Relaxed structures from a DFT study of these cases:
- a single Cu adatom on β-Si3N4(10-10) with 4.5 NH2 and 4.5 NH per nm²
- a 2-atom Cu cluster on β-Si3N4(10-10) with 4.5 NH2 and 4.5 NH per nm²
- a 3-atom Cu cluster on β-Si3N4(10-10) with 4.5 NH2 and 4.5 NH per nm²
- a 4-atom Cu cluster on β-Si3N4(10-10) with 4.5 NH2 and 4.5 NH per nm²
- a 5-atom Cu cluster on β-Si3N4(10-10) with 4.5 NH2 and 4.5 NH per nm²
- a 6-atom Cu cluster on β-Si3N4(10-10) with 4.5 NH2 and 4.5 NH per nm²

They can include metastable forms and reference structures, such as a clean host or a free molecule. Learned potentials proposed many of the starting structures, and made any amorphous part.

A slab (Cu2H30N54Si36), relaxed in rev-vdW-DF2 with the first 48 atoms held:
122
Lattice="11.5584 0 0 -1.5723 11.451 0 0 0 27.6" pbc="T T F"
H 10.956 0.417 2
H 8.768 2.326 2
H 6.58 4.234 2
H 4.391 6.142 2
H 2.203 8.051 2
H 0.014 9.96 2
H 4.838 0.961 3.159
H 2.649 2.87 3.159
H 0.461 4.778 3.159
H 9.831 6.686 3.159
H 7.642 8.595 3.159
H 5.454 10.504 3.159
Si 10.872 0.317 3.477
Si 8.683 2.225 3.477
Si 6.495 4.134 3.477
Si 4.306 6.042 3.477
Si 2.118 7.951 3.477
Si -0.071 9.859 3.477
N 5.232 0.477 3.956
N 9.247 0.663 3.975
N 3.044 2.386 3.956
N 7.058 2.571 3.975
N 0.855 4.294 3.956
N 4.87 4.48 3.975
N 10.225 6.203 3.956
N 2.681 6.388 3.975
N 8.037 8.111 3.956
N 0.493 8.297 3.975
N 5.848 10.02 3.956
N 9.863 10.205 3.975
N 0.355 1.511 4.179
N 9.725 3.42 4.179
N 7.536 5.328 4.179
N 5.348 7.237 4.179
N 3.159 9.145 4.179
N 0.971 11.054 4.179
Si 1.998 1.186 4.629
Si -0.19 3.095 4.629
Si 9.18 5.004 4.629
Si 6.991 6.912 4.629
Si 4.803 8.82 4.629
Si 2.614 10.729 4.629
Si 6.138 1.516 4.997
Si 3.95 3.425 4.997
Si 1.761 5.333 4.997
Si -0.427 7.242 4.997
Si 8.943 9.15 4.997
Si 6.754 11.059 4.997
N 2.877 4.413 5.94
N 0.69 6.324 5.945
N 7.253 0.598 5.964
N 5.063 2.505 5.958
N 10.062 8.229 5.961
N 7.869 10.137 5.962
N 2.125 1.281 6.365
N -0.041 3.233 6.377
N 9.29 5.113 6.371
N 7.086 7 6.368
N 4.899 8.893 6.367
N 2.722 10.801 6.366
Si 3.235 0.345 7.329
Si 1.047 2.261 7.321
Si 10.412 4.183 7.326
Si 8.216 6.094 7.333
Si 6.026 7.99 7.337
Si 3.842 9.884 7.337
Si 7.38 0.74 7.704
Si 5.199 2.644 7.691
Si 3.02 4.561 7.658
Si 0.829 6.499 7.667
Si 10.203 8.387 7.697
Si 7.998 10.285 7.701
N 4.642 4.23 8.149
N 2.462 6.133 8.095
N 9.014 0.408 8.195
N 6.826 2.323 8.191
N 0.289 8.06 8.17
N 9.635 9.951 8.186
N 4.121 1.451 8.328
N 9.179 7.135 8.331
N 6.966 9.05 8.314
N 4.748 10.98 8.31
N 0.151 1.231 8.375
N 9.517 3.149 8.382
N 1.978 3.334 8.354
N 7.332 5.077 8.435
N -0.237 5.279 8.366
N 2.977 8.863 8.45
N 0.775 10.784 8.415
N 5.152 6.981 8.466
Si 10.094 1.582 8.904
Si 7.901 3.491 8.914
Si 5.694 5.384 8.911
H 10.622 5.795 8.921
Si 3.495 7.272 8.902
Si -0.851 11.121 8.908
H 2.553 2.744 8.971
Si 1.35 9.234 8.963
H 8.771 7.338 9.243
H 4.355 1.087 9.253
H 6.742 9.073 9.307
H 4.725 10.818 9.316
Cu 0.778 4.244 9.843
N 10.075 1.343 10.616
N 7.896 3.234 10.624
N 5.595 5.016 10.603
N 3.231 6.928 10.562
N -0.901 10.9 10.619
N 1.348 9.2 10.675
H 2.586 6.185 10.858
H 9.152 1.534 11.017
H 7.004 3.502 11.049
H 4.644 4.927 10.963
H 9.752 11.192 11.005
H 10.761 1.938 11.103
H 8.665 3.686 11.125
H 1.828 8.393 11.075
H 0.445 9.38 11.115
H -0.167 11.408 11.12
H 6.134 5.607 11.238
H 3.821 7.265 11.317
Cu 1.011 4.123 12.082

A slab (Cu3H30N54Si36, net moment 1 μB), relaxed in r2SCAN+rVV10 with the first 48 atoms held:
123
Lattice="11.5584 0 0 -1.5723 11.451 0 0 0 27.6" pbc="T T F"
H 10.956 0.417 2
H 8.768 2.326 2
H 6.58 4.234 2
H 4.391 6.142 2
H 2.203 8.051 2
H 0.014 9.96 2
H 4.838 0.961 3.159
H 2.649 2.87 3.159
H 0.461 4.778 3.159
H 9.831 6.686 3.159
H 7.642 8.595 3.159
H 5.454 10.504 3.159
Si 10.872 0.317 3.477
Si 8.683 2.225 3.477
Si 6.495 4.134 3.477
Si 4.306 6.042 3.477
Si 2.118 7.951 3.477
Si -0.071 9.859 3.477
N 5.232 0.477 3.956
N 9.247 0.663 3.975
N 3.044 2.386 3.956
N 7.058 2.571 3.975
N 0.855 4.294 3.956
N 4.87 4.48 3.975
N 10.225 6.203 3.956
N 2.681 6.388 3.975
N 8.037 8.111 3.956
N 0.493 8.297 3.975
N 5.848 10.02 3.956
N 9.863 10.205 3.975
N 0.355 1.511 4.179
N 9.725 3.42 4.179
N 7.536 5.328 4.179
N 5.348 7.237 4.179
N 3.159 9.145 4.179
N 0.971 11.054 4.179
Si 1.998 1.186 4.629
Si -0.19 3.095 4.629
Si 9.18 5.004 4.629
Si 6.991 6.912 4.629
Si 4.803 8.82 4.629
Si 2.614 10.729 4.629
Si 6.138 1.516 4.997
Si 3.95 3.425 4.997
Si 1.761 5.333 4.997
Si -0.427 7.242 4.997
Si 8.943 9.15 4.997
Si 6.754 11.059 4.997
N 7.252 0.598 5.949
N 0.69 6.321 5.947
N 10.056 8.222 5.932
N 7.868 10.141 5.93
N 5.07 2.523 5.964
N 2.892 4.426 5.965
N 7.105 7.006 6.345
N 4.897 8.92 6.347
N 2.098 1.261 6.37
N -0.074 3.174 6.366
N 9.309 5.096 6.35
N 2.711 10.819 6.367
Si 3.234 0.367 7.334
Si 1.055 2.272 7.332
Si 10.432 4.189 7.313
Si 8.253 6.106 7.289
Si 6.046 8.02 7.28
Si 3.851 9.916 7.317
Si 10.19 8.37 7.645
Si 8 10.282 7.645
Si 7.384 0.727 7.674
Si 5.203 2.664 7.699
Si 3.028 4.57 7.703
Si 0.824 6.469 7.67
N 9.035 0.409 8.138
N 0.271 8.056 8.118
N 9.654 9.966 8.056
N 6.845 2.306 8.157
N 2.457 6.148 8.168
N 6.954 9.089 8.243
N 4.154 1.448 8.298
N 1.985 3.347 8.292
N 4.675 4.251 8.255
N 7.361 5.06 8.34
N -0.21 5.259 8.279
N 5.138 6.999 8.333
N 9.16 7.168 8.263
N 4.767 10.98 8.298
N 9.541 3.172 8.414
N 2.959 8.903 8.413
N 0.165 1.254 8.454
N 0.774 10.803 8.463
Si 7.889 3.498 8.834
Si 10.065 1.585 8.867
Si 5.769 5.486 8.857
Si 3.524 7.321 8.853
Si 1.319 9.199 8.866
Si -0.887 11.097 8.855
H 4.309 1.15 9.25
H 4.948 10.665 9.246
H 2.09 3.086 9.262
H -0.278 5.145 9.279
H 8.969 7.181 9.267
H 6.891 8.986 9.259
N 7.622 3.388 10.547
N 1.162 8.871 10.548
N 9.911 1.341 10.573
N 6.018 5.747 10.599
N 3.534 7.069 10.568
N -1.228 10.719 10.577
H 9.182 0.72 10.91
H 7.475 2.454 10.904
Cu 7.25 7.372 10.914
H 0.29 8.522 10.92
Cu 8.891 9.2 10.882
H 11.367 0.058 10.959
H 6.417 4.899 11.008
H 5.123 5.961 11.043
H 2.603 7.115 10.961
H 8.293 3.861 11.14
H 4.104 7.76 11.055
H -0.381 10.6 11.122
H 10.052 2.11 11.209
H 1.726 9.327 11.249
Cu 6.67 9.55 11.553

A slab (Cu3H30N54Si36, net moment 1 μB), relaxed in r2SCAN+rVV10 with the first 48 atoms held:
123
Lattice="11.5584 0 0 -1.5723 11.451 0 0 0 27.6" pbc="T T F"
H 10.956 0.417 2
H 8.768 2.326 2
H 6.58 4.234 2
H 4.391 6.142 2
H 2.203 8.051 2
H 0.014 9.96 2
H 4.838 0.961 3.159
H 2.649 2.87 3.159
H 0.461 4.778 3.159
H 9.831 6.686 3.159
H 7.642 8.595 3.159
H 5.454 10.504 3.159
Si 10.872 0.317 3.477
Si 8.683 2.225 3.477
Si 6.495 4.134 3.477
Si 4.306 6.042 3.477
Si 2.118 7.951 3.477
Si -0.071 9.859 3.477
N 5.232 0.477 3.956
N 9.247 0.663 3.975
N 3.044 2.386 3.956
N 7.058 2.571 3.975
N 0.855 4.294 3.956
N 4.87 4.48 3.975
N 10.225 6.203 3.956
N 2.681 6.388 3.975
N 8.037 8.111 3.956
N 0.493 8.297 3.975
N 5.848 10.02 3.956
N 9.863 10.205 3.975
N 0.355 1.511 4.179
N 9.725 3.42 4.179
N 7.536 5.328 4.179
N 5.348 7.237 4.179
N 3.159 9.145 4.179
N 0.971 11.054 4.179
Si 1.998 1.186 4.629
Si -0.19 3.095 4.629
Si 9.18 5.004 4.629
Si 6.991 6.912 4.629
Si 4.803 8.82 4.629
Si 2.614 10.729 4.629
Si 6.138 1.516 4.997
Si 3.95 3.425 4.997
Si 1.761 5.333 4.997
Si -0.427 7.242 4.997
Si 8.943 9.15 4.997
Si 6.754 11.059 4.997
N 7.25 0.599 5.94
N 5.067 2.51 5.948
N 0.685 6.325 5.95
N 10.055 8.235 5.95
N 7.867 10.138 5.94
N 2.877 4.415 5.956
N 2.097 1.259 6.354
N -0.08 3.17 6.36
N 9.298 5.079 6.362
N 7.118 6.994 6.358
N 4.931 8.914 6.359
N 2.739 10.829 6.358
Si 3.224 0.35 7.311
Si 1.04 2.25 7.317
Si 10.42 4.161 7.318
Si 8.237 6.075 7.313
Si 6.043 7.975 7.301
Si 3.827 9.878 7.297
Si 7.381 0.74 7.659
Si 5.183 2.638 7.676
Si 2.992 4.538 7.689
Si 0.807 6.456 7.681
Si 10.181 8.368 7.679
Si 8.011 10.277 7.658
N 9.01 0.395 8.11
N 6.835 2.314 8.123
N 4.631 4.205 8.187
N 2.439 6.115 8.161
N 0.248 8.029 8.162
N 9.626 9.945 8.156
N 4.173 1.401 8.268
N 1.954 3.32 8.3
N -0.246 5.246 8.304
N 9.12 7.164 8.307
N 2.941 8.844 8.346
N 6.939 9.074 8.301
N 4.835 10.885 8.335
N 0.146 1.229 8.398
N 9.529 3.128 8.404
N 7.336 5.043 8.382
N 5.147 6.952 8.363
N 0.761 10.766 8.367
H 5.556 10.212 8.668
Si 7.897 3.474 8.847
Si 10.07 1.537 8.857
Si 5.701 5.386 8.856
Si 3.513 7.282 8.862
Si 1.325 9.196 8.867
Si -0.856 11.105 8.884
H 7.296 8.639 9.143
H 0.04 4.862 9.195
H 9.446 6.748 9.17
H 4.045 1.347 9.286
H 2.124 3.01 9.25
Cu 4.225 11.443 10.122
N 9.911 1.217 10.533
N 7.778 3.336 10.617
N 5.705 5.216 10.579
N 3.476 7.05 10.564
N 1.306 8.943 10.569
N -0.871 10.845 10.58
H 8.997 0.966 10.904
H 7.192 4.108 10.959
H 4.778 5.117 10.976
H 2.578 7.332 10.953
H 0.387 9.127 10.96
H 9.802 11.06 11.019
H 8.686 3.331 11.067
H 6.134 6.006 11.051
H 4.197 7.547 11.074
H 1.963 9.547 11.063
H -0.12 11.318 11.082
H 10.485 1.682 11.222
Cu 6.6 1.826 11.165
Cu 4.412 1.017 11.648

A slab (Cu3H30N54Si36, net moment 1 μB), relaxed in r2SCAN+rVV10 with the first 48 atoms held:
123
Lattice="11.5584 0 0 -1.5723 11.451 0 0 0 27.6" pbc="T T F"
H 10.956 0.417 2
H 8.768 2.326 2
H 6.58 4.234 2
H 4.391 6.142 2
H 2.203 8.051 2
H 0.014 9.96 2
H 4.838 0.961 3.159
H 2.649 2.87 3.159
H 0.461 4.778 3.159
H 9.831 6.686 3.159
H 7.642 8.595 3.159
H 5.454 10.504 3.159
Si 10.872 0.317 3.477
Si 8.683 2.225 3.477
Si 6.495 4.134 3.477
Si 4.306 6.042 3.477
Si 2.118 7.951 3.477
Si -0.071 9.859 3.477
N 5.232 0.477 3.956
N 9.247 0.663 3.975
N 3.044 2.386 3.956
N 7.058 2.571 3.975
N 0.855 4.294 3.956
N 4.87 4.48 3.975
N 10.225 6.203 3.956
N 2.681 6.388 3.975
N 8.037 8.111 3.956
N 0.493 8.297 3.975
N 5.848 10.02 3.956
N 9.863 10.205 3.975
N 0.355 1.511 4.179
N 9.725 3.42 4.179
N 7.536 5.328 4.179
N 5.348 7.237 4.179
N 3.159 9.145 4.179
N 0.971 11.054 4.179
Si 1.998 1.186 4.629
Si -0.19 3.095 4.629
Si 9.18 5.004 4.629
Si 6.991 6.912 4.629
Si 4.803 8.82 4.629
Si 2.614 10.729 4.629
Si 6.138 1.516 4.997
Si 3.95 3.425 4.997
Si 1.761 5.333 4.997
Si -0.427 7.242 4.997
Si 8.943 9.15 4.997
Si 6.754 11.059 4.997
N 7.255 0.593 5.928
N 5.056 2.504 5.934
N 2.877 4.418 5.947
N 7.87 10.136 5.948
N 0.693 6.338 5.964
N 10.073 8.238 5.963
N 4.924 8.9 6.344
N 2.729 10.826 6.345
N 2.107 1.293 6.351
N -0.087 3.189 6.367
N 9.281 5.082 6.368
N 7.107 6.994 6.365
Si 3.247 0.388 7.288
Si 1.048 2.283 7.315
Si 10.412 4.184 7.332
Si 8.233 6.087 7.332
Si 6.051 8.003 7.312
Si 3.873 9.915 7.278
Si 7.389 0.735 7.643
Si 5.195 2.643 7.648
Si 3.009 4.549 7.671
Si 0.826 6.479 7.7
Si 10.207 8.379 7.699
Si 7.993 10.277 7.673
N 6.848 2.33 8.046
N 9.025 0.416 8.134
N 4.653 4.22 8.146
N 2.467 6.123 8.159
N 9.633 9.956 8.15
N 4.781 10.981 8.241
N 4.148 1.452 8.274
N 1.967 3.346 8.302
N -0.218 5.26 8.289
N 9.165 7.16 8.286
N 0.298 8.068 8.251
N 2.979 8.874 8.327
N 6.956 9.073 8.287
N 0.755 10.815 8.334
N 0.158 1.264 8.409
N 9.522 3.165 8.45
N 5.156 6.98 8.398
N 7.342 5.069 8.451
Si 3.512 7.318 8.832
Si -0.865 11.127 8.832
Si 10.075 1.57 8.873
Si 7.86 3.46 8.857
Si 5.687 5.403 8.863
Si 1.392 9.301 8.854
H 4.338 1.146 9.235
H 2.267 2.93 9.173
H -0.134 5.015 9.264
H 9.127 7.017 9.284
H 6.729 9.104 9.275
H 4.79 10.82 9.251
N 3.258 7.244 10.546
N -0.911 10.834 10.543
N 9.889 1.363 10.571
N 7.528 3.056 10.57
N 5.543 5.178 10.574
N 1.644 9.572 10.594
H 9.265 0.645 10.927
Cu 6.303 1.378 10.872
H 4.803 4.587 10.922
H 3.171 6.32 10.94
H 9.729 10.633 10.914
Cu 3.105 10.993 10.911
H 7.059 3.845 11.018
H 2.003 8.715 11.02
H 0.757 9.833 11.028
H 1.094 0.093 11.123
H 8.394 2.817 11.054
H 3.914 7.786 11.104
H 10.642 1.558 11.21
H 5.687 5.968 11.186
Cu 5.331 10.668 11.544

A slab (Cu3H30N54Si36, net moment 1 μB), relaxed in r2SCAN+rVV10 with the first 48 atoms held:
123
Lattice="11.5584 0 0 -1.5723 11.451 0 0 0 27.6" pbc="T T F"
H 10.956 0.417 2
H 8.768 2.326 2
H 6.58 4.234 2
H 4.391 6.142 2
H 2.203 8.051 2
H 0.014 9.96 2
H 4.838 0.961 3.159
H 2.649 2.87 3.159
H 0.461 4.778 3.159
H 9.831 6.686 3.159
H 7.642 8.595 3.159
H 5.454 10.504 3.159
Si 10.872 0.317 3.477
Si 8.683 2.225 3.477
Si 6.495 4.134 3.477
Si 4.306 6.042 3.477
Si 2.118 7.951 3.477
Si -0.071 9.859 3.477
N 5.232 0.477 3.956
N 9.247 0.663 3.975
N 3.044 2.386 3.956
N 7.058 2.571 3.975
N 0.855 4.294 3.956
N 4.87 4.48 3.975
N 10.225 6.203 3.956
N 2.681 6.388 3.975
N 8.037 8.111 3.956
N 0.493 8.297 3.975
N 5.848 10.02 3.956
N 9.863 10.205 3.975
N 0.355 1.511 4.179
N 9.725 3.42 4.179
N 7.536 5.328 4.179
N 5.348 7.237 4.179
N 3.159 9.145 4.179
N 0.971 11.054 4.179
Si 1.998 1.186 4.629
Si -0.19 3.095 4.629
Si 9.18 5.004 4.629
Si 6.991 6.912 4.629
Si 4.803 8.82 4.629
Si 2.614 10.729 4.629
Si 6.138 1.516 4.997
Si 3.95 3.425 4.997
Si 1.761 5.333 4.997
Si -0.427 7.242 4.997
Si 8.943 9.15 4.997
Si 6.754 11.059 4.997
N 7.244 0.596 5.933
N 5.065 2.508 5.947
N 10.06 8.228 5.948
N 7.872 10.135 5.927
N 2.884 4.429 5.964
N 0.705 6.329 5.963
N 7.108 6.997 6.344
N 4.912 8.922 6.345
N 2.717 10.84 6.35
N 2.093 1.287 6.366
N -0.098 3.178 6.367
N 9.288 5.09 6.365
Si 3.232 0.381 7.312
Si 1.037 2.283 7.332
Si 10.417 4.185 7.33
Si 8.236 6.101 7.312
Si 6.058 8.014 7.277
Si 3.859 9.937 7.288
Si 7.382 0.738 7.648
Si 8.004 10.282 7.641
Si 5.198 2.646 7.67
Si 3.014 4.576 7.699
Si 0.836 6.474 7.699
Si 10.18 8.373 7.673
N 9.037 0.427 8.044
N 6.842 2.317 8.144
N 9.641 9.964 8.132
N 4.657 4.221 8.158
N 0.262 8.052 8.153
N 6.972 9.075 8.239
N 4.153 1.445 8.285
N 1.963 3.364 8.284
N -0.212 5.259 8.287
N 2.485 6.164 8.254
N 5.163 6.975 8.328
N 9.146 7.166 8.292
N 2.939 8.915 8.334
N 4.766 10.997 8.27
N 7.34 5.081 8.4
N 0.77 10.818 8.413
N 0.147 1.268 8.454
N 9.526 3.169 8.453
Si 5.695 5.419 8.832
Si 1.319 9.228 8.833
Si 10.043 1.56 8.856
Si 7.871 3.503 8.861
Si 3.577 7.402 8.854
Si -0.874 11.122 8.874
H 4.301 1.138 9.235
H 4.914 10.722 9.247
H 1.851 3.281 9.283
H -0.396 5.241 9.28
H 8.861 7.247 9.262
H 6.937 8.952 9.255
N 5.437 5.351 10.546
N 1.27 8.938 10.545
N 9.7 1.161 10.57
N 7.724 3.284 10.574
N 3.826 7.682 10.594
N -1.072 10.906 10.568
H 6.982 2.694 10.918
H 5.346 4.429 10.945
H 0.35 8.727 10.907
Cu 5.277 9.108 10.909
H 9.858 10.191 10.919
Cu 6.9 10.943 10.869
H 9.229 1.954 11.011
H 4.183 6.829 11.027
H 2.938 7.947 11.023
H 10.56 0.924 11.061
H 6.09 5.895 11.102
H 1.68 9.664 11.122
H 7.855 4.081 11.179
H -0.343 11.124 11.227
Cu 7.5 8.786 11.536

A slab (Cu3H30N54Si36, net moment 1 μB), relaxed in r2SCAN+rVV10 with the first 48 atoms held:
123
Lattice="11.5584 0 0 -1.5723 11.451 0 0 0 27.6" pbc="T T F"
H 10.956 0.417 2
H 8.768 2.326 2
H 6.58 4.234 2
H 4.391 6.142 2
H 2.203 8.051 2
H 0.014 9.96 2
H 4.838 0.961 3.159
H 2.649 2.87 3.159
H 0.461 4.778 3.159
H 9.831 6.686 3.159
H 7.642 8.595 3.159
H 5.454 10.504 3.159
Si 10.872 0.317 3.477
Si 8.683 2.225 3.477
Si 6.495 4.134 3.477
Si 4.306 6.042 3.477
Si 2.118 7.951 3.477
Si -0.071 9.859 3.477
N 5.232 0.477 3.956
N 9.247 0.663 3.975
N 3.044 2.386 3.956
N 7.058 2.571 3.975
N 0.855 4.294 3.956
N 4.87 4.48 3.975
N 10.225 6.203 3.956
N 2.681 6.388 3.975
N 8.037 8.111 3.956
N 0.493 8.297 3.975
N 5.848 10.02 3.956
N 9.863 10.205 3.975
N 0.355 1.511 4.179
N 9.725 3.42 4.179
N 7.536 5.328 4.179
N 5.348 7.237 4.179
N 3.159 9.145 4.179
N 0.971 11.054 4.179
Si 1.998 1.186 4.629
Si -0.19 3.095 4.629
Si 9.18 5.004 4.629
Si 6.991 6.912 4.629
Si 4.803 8.82 4.629
Si 2.614 10.729 4.629
Si 6.138 1.516 4.997
Si 3.95 3.425 4.997
Si 1.761 5.333 4.997
Si -0.427 7.242 4.997
Si 8.943 9.15 4.997
Si 6.754 11.059 4.997
N 7.252 0.599 5.943
N 5.068 2.509 5.934
N 2.873 4.407 5.932
N 0.683 6.319 5.947
N 7.87 10.144 5.949
N 10.062 8.237 5.952
N 2.125 1.291 6.364
N -0.095 3.17 6.353
N 9.286 5.088 6.359
N 7.102 6.996 6.361
N 4.925 8.906 6.36
N 2.741 10.83 6.369
Si 3.227 0.361 7.312
Si 1.036 2.27 7.308
Si 10.412 4.173 7.312
Si 8.224 6.081 7.318
Si 6.039 7.983 7.322
Si 3.855 9.885 7.311
Si 5.216 2.667 7.646
Si 7.396 0.746 7.661
Si 2.998 4.548 7.65
Si 0.816 6.448 7.674
Si 10.193 8.363 7.682
Si 7.998 10.274 7.676
N 9.015 0.404 8.146
N 6.839 2.325 8.122
N 4.641 4.224 8.095
N 2.458 6.117 8.121
N 0.276 8.025 8.165
N 9.634 9.943 8.161
N 4.242 1.383 8.344
N 1.981 3.322 8.259
N -0.226 5.238 8.29
N 9.135 7.162 8.295
N 6.935 9.078 8.3
N 4.749 10.996 8.302
N 0.14 1.24 8.378
N 9.521 3.151 8.39
N 7.329 5.066 8.408
N 5.147 6.966 8.414
N 2.965 8.864 8.383
N 0.753 10.773 8.358
H 4.95 0.705 8.69
Si 10.073 1.577 8.864
Si 7.894 3.485 8.874
Si 5.683 5.375 8.863
Si 3.493 7.282 8.866
Si 1.325 9.216 8.866
Si -0.865 11.133 8.855
H 9.355 6.812 9.217
H 7.196 8.705 9.202
H 5.072 10.584 9.168
H 1.819 3.323 9.273
H -0.083 4.962 9.254
Cu 3.475 1.934 10.072
N 5.513 5.015 10.53
N 3.186 7.085 10.54
N 10.019 1.317 10.566
N 7.831 3.195 10.57
N 1.129 9.194 10.577
N -0.961 11.025 10.617
H 4.611 4.66 10.843
H 2.893 6.165 10.868
H -0.588 10.127 10.937
H 9.636 11.184 10.923
H 9.103 1.523 10.954
H 6.924 3.436 10.96
H 1.532 8.358 10.991
H 1.539 10.009 11.031
H 10.716 1.844 11.088
H 8.545 3.672 11.107
Cu 1.766 1.039 11.236
H 5.903 5.631 11.23
H 3.786 7.522 11.226
Cu 2.333 3.303 11.569

A slab (Cu3H30N54Si36, net moment 1 μB), relaxed in PBEsol with the first 48 atoms held:
123
Lattice="11.5584 0 0 -1.5723 11.451 0 0 0 27.6" pbc="T T F"
H 10.956 0.417 2
H 8.768 2.326 2
H 6.58 4.234 2
H 4.391 6.142 2
H 2.203 8.051 2
H 0.014 9.96 2
H 4.838 0.961 3.159
H 2.649 2.87 3.159
H 0.461 4.778 3.159
H 9.831 6.686 3.159
H 7.642 8.595 3.159
H 5.454 10.504 3.159
Si 10.872 0.317 3.477
Si 8.683 2.225 3.477
Si 6.495 4.134 3.477
Si 4.306 6.042 3.477
Si 2.118 7.951 3.477
Si -0.071 9.859 3.477
N 5.232 0.477 3.956
N 9.247 0.663 3.975
N 3.044 2.386 3.956
N 7.058 2.571 3.975
N 0.855 4.294 3.956
N 4.87 4.48 3.975
N 10.225 6.203 3.956
N 2.681 6.388 3.975
N 8.037 8.111 3.956
N 0.493 8.297 3.975
N 5.848 10.02 3.956
N 9.863 10.205 3.975
N 0.355 1.511 4.179
N 9.725 3.42 4.179
N 7.536 5.328 4.179
N 5.348 7.237 4.179
N 3.159 9.145 4.179
N 0.971 11.054 4.179
Si 1.998 1.186 4.629
Si -0.19 3.095 4.629
Si 9.18 5.004 4.629
Si 6.991 6.912 4.629
Si 4.803 8.82 4.629
Si 2.614 10.729 4.629
Si 6.138 1.516 4.997
Si 3.95 3.425 4.997
Si 1.761 5.333 4.997
Si -0.427 7.242 4.997
Si 8.943 9.15 4.997
Si 6.754 11.059 4.997
N 7.256 0.593 5.934
N 5.056 2.506 5.94
N 2.883 4.427 5.953
N 0.697 6.344 5.971
N 10.076 8.243 5.97
N 7.872 10.138 5.955
N 4.933 8.902 6.348
N 2.113 1.299 6.358
N -0.084 3.188 6.374
N 9.286 5.079 6.374
N 7.116 6.995 6.372
N 2.738 10.832 6.35
Si 3.261 0.399 7.299
Si 1.059 2.294 7.329
Si 10.421 4.189 7.346
Si 8.245 6.093 7.344
Si 6.064 8.01 7.324
Si 3.888 9.925 7.286
Si 7.398 0.742 7.652
Si 5.202 2.65 7.658
Si 3.014 4.556 7.683
Si 0.833 6.489 7.712
Si 10.219 8.388 7.711
Si 8.003 10.287 7.685
N 6.861 2.345 8.036
N 9.037 0.43 8.143
N 4.662 4.23 8.159
N 2.475 6.132 8.181
N 9.645 9.967 8.169
N 4.148 1.466 8.309
N 1.976 3.351 8.338
N -0.203 5.26 8.315
N 9.181 7.162 8.306
N 0.309 8.079 8.267
N 2.993 8.881 8.339
N 6.966 9.081 8.307
N 0.767 10.826 8.348
N 4.787 10.992 8.263
N 0.172 1.277 8.44
N 5.171 6.99 8.426
N 9.536 3.176 8.482
N 7.359 5.078 8.483
Si 10.084 1.577 8.905
Si 7.867 3.459 8.879
Si 5.7 5.409 8.889
Si 3.523 7.327 8.859
Si 1.409 9.315 8.874
Si -0.852 11.138 8.86
H 2.414 2.832 9.104
H 0.009 4.909 9.248
H 4.407 1.106 9.255
H 9.244 6.927 9.295
H 6.753 9.094 9.31
H 4.803 10.826 9.29
N 9.874 1.353 10.604
N 7.501 3.028 10.589
N 5.563 5.163 10.609
N 3.268 7.276 10.583
N 1.666 9.595 10.619
N -0.877 10.843 10.58
H 9.209 0.645 10.942
Cu 6.314 1.367 10.861
H 4.781 4.597 10.937
Cu 3.118 10.987 10.903
H 6.996 3.831 11.013
H 3.174 6.348 10.991
H 2.025 8.714 11.036
H 0.757 9.87 11.036
H 9.752 10.637 10.951
H 1.112 0.135 11.147
H 8.378 2.806 11.086
H 3.942 7.831 11.127
H 5.706 5.967 11.221
H 10.618 1.543 11.27
Cu 5.344 10.662 11.533
